Relaxed structures: F-43m BP(110) on I-42m Ag2ZnSnS4(001)

6 cells of BP(110) on 3 of Ag2ZnSnS4(001), with [1-1-2] along [100]; the film is strained by +4.3% and −1.7% in the plane and −0.1% along its normal. The learned potential PET-MAD placed the film on the substrate, for up to three pairs of terminations. DFT then relaxed up to 6 Å on each side of the interface, with the rest of the substrate held and the rest of the film rigid, and the same atoms of each slab alone.

The interface (24 Ag, 84 B, 84 P, 48 S, 12 Sn and 12 Zn atoms), relaxed in r2SCAN+rVV10:
264
Lattice="5.4507 0 0 0 16.352 0 0 0 60.48" pbc="T T F"
Ag 2.716 0.005 7.377
Ag 2.716 5.455 7.377
Ag 2.716 10.906 7.377
S 1.13 1.625 7.789
S 4.308 3.839 7.784
S 1.13 7.076 7.789
S 4.308 9.29 7.784
S 1.13 12.526 7.789
S 4.308 14.74 7.784
Sn 5.448 0.004 9.234
Zn 2.724 2.728 9.175
Sn 5.448 5.455 9.234
Zn 2.724 8.178 9.175
Sn 5.448 10.905 9.234
Zn 2.724 13.629 9.175
S 4.025 1.396 10.624
S 1.421 4.066 10.623
S 4.025 6.847 10.624
S 1.421 9.516 10.623
S 4.025 12.297 10.624
S 1.421 14.967 10.623
Ag 2.725 0 12.265
Ag 0 2.725 12.265
Ag 2.725 5.451 12.265
Ag 0 8.176 12.265
Ag 2.725 10.901 12.265
Ag 0 13.627 12.265
S 1.328 1.328 13.904
S 4.122 4.122 13.904
S 1.328 6.779 13.904
S 4.122 9.573 13.904
S 1.328 12.23 13.904
S 4.122 15.024 13.904
Zn 0 0 15.303
Sn 2.725 2.725 15.303
Zn 0 5.451 15.303
Sn 2.725 8.176 15.303
Zn 0 10.901 15.303
Sn 2.725 13.627 15.303
S 4.122 1.328 16.702
S 1.328 4.122 16.702
S 4.122 6.779 16.702
S 1.328 9.573 16.702
S 4.122 12.23 16.702
S 1.328 15.024 16.702
Ag 2.725 0 18.341
Ag 0 2.725 18.341
Ag 2.725 5.451 18.341
Ag 0 8.176 18.341
Ag 2.725 10.901 18.341
Ag 0 13.627 18.341
S 1.397 1.397 19.98
S 4.054 4.054 19.98
S 1.397 6.848 19.98
S 4.054 9.504 19.98
S 1.397 12.298 19.98
S 4.054 14.955 19.98
Sn 0 0 21.379
Zn 2.725 2.725 21.379
Sn 0 5.451 21.379
Zn 2.725 8.176 21.379
Sn 0 10.901 21.379
Zn 2.725 13.627 21.379
S 4.054 1.397 22.778
S 1.397 4.054 22.778
S 4.054 6.848 22.778
S 1.397 9.504 22.778
S 4.054 12.298 22.778
S 1.397 14.955 22.778
Ag 2.725 0 24.417
Ag 0 2.725 24.417
Ag 2.725 5.451 24.417
Ag 0 8.176 24.417
Ag 2.725 10.901 24.417
Ag 0 13.627 24.417
S 1.307 1.346 25.985
S 1.249 12.157 26.037
S 4.087 14.962 25.98
S 4.183 4.196 26.111
S 4.125 9.523 26.075
S 1.367 6.773 26.175
Zn 5.443 16.296 27.337
Sn 2.745 2.711 27.367
Sn 2.671 13.582 27.379
Zn 5.409 10.855 27.521
Zn 0.051 5.465 27.628
Sn 2.78 8.181 27.57
S 3.936 1.094 28.677
S 1.407 15.119 28.746
S 3.856 12.068 28.834
S 1.496 4.085 28.932
S 1.423 9.645 28.918
S 4.126 6.762 29.086
Ag 5.417 2.517 30.023
Ag 0 13.516 29.951
Ag 0.372 7.961 30.506
P 4.347 10.106 31.984
P 2.534 15.557 32.041
P 0.644 4.69 32.084
P 2.449 7.4 32.073
P 0.754 12.816 32.115
P 4.351 1.909 32.152
B 4.269 8.153 32.306
B 0.576 2.768 32.466
B 2.312 5.499 32.487
B 0.563 10.899 32.488
B 2.418 13.665 32.518
B 4.194 16.35 32.526
B 3.519 10.805 33.745
P 1.691 1.941 33.756
B 3.471 2.692 33.777
P 3.48 4.688 33.765
B 5.294 5.408 33.79
P 5.279 7.396 33.772
B 1.657 8.085 33.785
P 1.706 10.083 33.762
P 3.537 12.811 33.771
B 5.335 13.545 33.783
P 5.349 15.541 33.776
B 1.7 16.285 33.761
P 4.401 1.964 35.365
B 0.769 2.655 35.377
P 0.753 4.684 35.375
B 2.573 5.38 35.394
P 2.57 7.4 35.381
B 4.392 8.099 35.386
P 4.408 10.118 35.362
B 0.781 10.817 35.38
P 0.784 12.841 35.377
B 2.601 13.547 35.385
P 2.595 15.578 35.366
B 4.411 16.284 35.381
P 1.679 1.95 36.974
B 3.502 2.648 36.978
P 3.494 4.674 36.981
B 5.315 5.373 36.984
P 5.308 7.401 36.981
B 1.68 8.097 36.983
P 1.683 10.122 36.98
B 3.507 10.82 36.972
P 3.506 12.848 36.981
B 5.327 13.548 36.977
P 5.319 15.579 36.977
B 1.692 16.273 36.975
P 4.407 1.95 38.579
B 0.778 2.65 38.58
P 0.773 4.675 38.579
B 2.595 5.376 38.58
P 2.59 7.4 38.579
B 4.411 8.101 38.58
P 4.407 10.126 38.579
B 0.778 10.826 38.58
P 0.773 12.851 38.579
B 2.595 13.552 38.58
P 2.59 15.576 38.579
B 4.411 16.277 38.58
P 1.681 1.95 40.178
B 3.503 2.65 40.178
P 3.498 4.675 40.178
B 5.32 5.376 40.178
P 5.315 7.4 40.178
B 1.686 8.101 40.178
P 1.681 10.126 40.178
B 3.503 10.826 40.178
P 3.498 12.851 40.178
B 5.32 13.552 40.178
P 5.315 15.576 40.178
B 1.686 16.277 40.178
P 4.407 1.95 41.777
B 0.778 2.65 41.777
P 0.773 4.675 41.777
B 2.595 5.376 41.777
P 2.59 7.4 41.777
B 4.411 8.101 41.777
P 4.407 10.126 41.777
B 0.778 10.826 41.777
P 0.773 12.851 41.777
B 2.595 13.552 41.777
P 2.59 15.576 41.777
B 4.411 16.277 41.777
P 1.681 1.95 43.376
B 3.503 2.65 43.376
P 3.498 4.675 43.376
B 5.32 5.376 43.376
P 5.315 7.4 43.376
B 1.686 8.101 43.376
P 1.681 10.126 43.376
B 3.503 10.826 43.376
P 3.498 12.851 43.376
B 5.32 13.552 43.376
P 5.315 15.576 43.376
B 1.686 16.277 43.376
P 4.407 1.95 44.974
B 0.778 2.65 44.975
P 0.773 4.675 44.974
B 2.595 5.376 44.975
P 2.59 7.4 44.974
B 4.411 8.101 44.975
P 4.407 10.126 44.974
B 0.778 10.826 44.975
P 0.773 12.851 44.974
B 2.595 13.552 44.975
P 2.59 15.576 44.974
B 4.411 16.277 44.975
P 1.681 1.95 46.573
B 3.503 2.65 46.574
P 3.498 4.675 46.573
B 5.32 5.376 46.574
P 5.315 7.4 46.573
B 1.686 8.101 46.574
P 1.681 10.126 46.573
B 3.503 10.826 46.574
P 3.498 12.851 46.573
B 5.32 13.552 46.574
P 5.315 15.576 46.573
B 1.686 16.277 46.574
P 4.407 1.95 48.172
B 0.778 2.65 48.172
P 0.773 4.675 48.172
B 2.595 5.376 48.172
P 2.59 7.4 48.172
B 4.411 8.101 48.172
P 4.407 10.126 48.172
B 0.778 10.826 48.172
P 0.773 12.851 48.172
B 2.595 13.552 48.172
P 2.59 15.576 48.172
B 4.411 16.277 48.172
P 1.68 1.951 49.774
B 3.502 2.652 49.763
P 3.497 4.676 49.774
B 5.319 5.378 49.763
P 5.314 7.402 49.774
B 1.686 8.103 49.763
P 1.68 10.127 49.774
B 3.502 10.828 49.763
P 3.497 12.852 49.774
B 5.319 13.554 49.763
P 5.314 15.578 49.774
B 1.686 16.279 49.763
P 4.431 1.924 51.373
B 0.783 2.648 51.391
P 0.797 4.649 51.373
B 2.6 5.373 51.391
P 2.614 7.374 51.373
B 4.417 8.098 51.391
P 4.431 10.1 51.373
B 0.783 10.824 51.391
P 0.797 12.825 51.373
B 2.6 13.549 51.391
P 2.614 15.55 51.373
B 4.417 16.274 51.391
B 1.476 0.034 52.636
B 3.293 2.759 52.636
B 5.11 5.484 52.636
B 1.476 8.21 52.636
B 3.293 10.935 52.636
B 5.11 13.661 52.636
P 1.626 1.931 53.097
P 3.443 4.657 53.097
P 5.26 7.382 53.097
P 1.626 10.107 53.097
P 3.443 12.832 53.097
P 5.26 15.558 53.097

The strained slab of F-43m BP(110) alone (84 B and 84 P atoms), relaxed in r2SCAN+rVV10:
168
Lattice="5.4507 0 0 0 16.352 0 0 0 34.56" pbc="T T F"
P 4.326 1.912 6.754
P 0.688 4.64 6.752
P 2.503 7.364 6.752
P 4.32 10.09 6.752
P 0.691 12.814 6.753
P 2.507 15.541 6.752
B 4.175 0.013 7.223
B 0.542 2.74 7.223
B 2.356 5.465 7.223
B 4.171 8.19 7.222
B 0.537 10.915 7.223
B 2.358 13.641 7.222
P 1.69 1.905 8.476
B 3.494 2.632 8.469
P 3.503 4.631 8.477
B 5.308 5.358 8.468
P 5.319 7.357 8.475
B 1.673 8.083 8.468
P 1.687 10.082 8.476
B 3.492 10.808 8.469
P 3.507 12.807 8.475
B 5.312 13.533 8.469
P 5.324 15.532 8.477
B 1.677 16.258 8.469
P 4.393 1.932 10.074
B 0.761 2.632 10.088
P 0.758 4.657 10.071
B 2.576 5.358 10.09
P 2.575 7.383 10.071
B 4.395 8.082 10.09
P 4.396 10.107 10.07
B 0.764 10.809 10.091
P 0.763 12.834 10.073
B 2.583 13.533 10.089
P 2.577 15.557 10.073
B 4.396 16.259 10.09
P 1.671 1.933 11.681
B 3.493 2.63 11.682
P 3.489 4.658 11.681
B 5.312 5.354 11.681
P 5.306 7.382 11.682
B 1.678 8.079 11.681
P 1.675 10.108 11.683
B 3.497 10.804 11.679
P 3.491 12.832 11.684
B 5.312 13.531 11.681
P 5.308 15.559 11.682
B 1.679 16.257 11.681
P 4.396 1.931 13.28
B 0.766 2.631 13.281
P 0.762 4.656 13.28
B 2.583 5.357 13.281
P 2.579 7.381 13.28
B 4.4 8.082 13.281
P 4.396 10.107 13.28
B 0.766 10.807 13.281
P 0.762 12.832 13.28
B 2.583 13.533 13.281
P 2.579 15.557 13.28
B 4.4 16.258 13.281
P 1.67 1.931 14.879
B 3.492 2.631 14.88
P 3.487 4.656 14.879
B 5.309 5.357 14.88
P 5.304 7.381 14.879
B 1.675 8.082 14.88
P 1.67 10.107 14.879
B 3.492 10.807 14.88
P 3.487 12.832 14.879
B 5.309 13.533 14.88
P 5.304 15.557 14.879
B 1.675 16.258 14.88
P 4.396 1.931 16.478
B 0.766 2.631 16.478
P 0.762 4.656 16.478
B 2.583 5.357 16.478
P 2.579 7.381 16.478
B 4.4 8.082 16.478
P 4.396 10.107 16.478
B 0.766 10.807 16.478
P 0.762 12.832 16.478
B 2.583 13.533 16.478
P 2.579 15.557 16.478
B 4.4 16.258 16.478
P 1.67 1.931 18.077
B 3.492 2.631 18.077
P 3.487 4.656 18.077
B 5.309 5.357 18.077
P 5.304 7.381 18.077
B 1.675 8.082 18.077
P 1.67 10.107 18.077
B 3.492 10.807 18.077
P 3.487 12.832 18.077
B 5.309 13.533 18.077
P 5.304 15.557 18.077
B 1.675 16.258 18.077
P 4.396 1.931 19.675
B 0.766 2.631 19.676
P 0.762 4.656 19.675
B 2.583 5.357 19.676
P 2.579 7.381 19.675
B 4.4 8.082 19.676
P 4.396 10.107 19.675
B 0.766 10.807 19.676
P 0.762 12.832 19.675
B 2.583 13.533 19.676
P 2.579 15.557 19.675
B 4.4 16.258 19.676
P 1.67 1.931 21.274
B 3.492 2.631 21.275
P 3.487 4.656 21.274
B 5.309 5.357 21.275
P 5.304 7.381 21.274
B 1.675 8.082 21.275
P 1.67 10.107 21.274
B 3.492 10.807 21.275
P 3.487 12.832 21.274
B 5.309 13.533 21.275
P 5.304 15.557 21.274
B 1.675 16.258 21.275
P 4.396 1.931 22.873
B 0.766 2.631 22.874
P 0.762 4.656 22.873
B 2.583 5.357 22.874
P 2.579 7.381 22.873
B 4.4 8.082 22.874
P 4.396 10.107 22.873
B 0.766 10.807 22.874
P 0.762 12.832 22.873
B 2.583 13.533 22.874
P 2.579 15.557 22.873
B 4.4 16.258 22.874
P 1.669 1.932 24.476
B 3.491 2.633 24.464
P 3.486 4.657 24.476
B 5.308 5.359 24.464
P 5.303 7.383 24.476
B 1.674 8.084 24.464
P 1.669 10.108 24.476
B 3.491 10.809 24.464
P 3.486 12.833 24.476
B 5.308 13.535 24.464
P 5.303 15.559 24.476
B 1.674 16.26 24.464
P 4.42 1.905 26.074
B 0.772 2.629 26.092
P 0.786 4.63 26.074
B 2.589 5.354 26.092
P 2.603 7.355 26.074
B 4.406 8.079 26.092
P 4.42 10.081 26.074
B 0.772 10.805 26.092
P 0.786 12.806 26.074
B 2.589 13.53 26.092
P 2.603 15.531 26.074
B 4.406 16.255 26.092
B 1.465 0.015 27.337
B 3.282 2.74 27.337
B 5.099 5.465 27.337
B 1.465 8.191 27.337
B 3.282 10.916 27.337
B 5.099 13.642 27.337
P 1.615 1.912 27.798
P 3.432 4.638 27.798
P 5.249 7.363 27.798
P 1.615 10.088 27.798
P 3.432 12.813 27.798
P 5.249 15.539 27.798
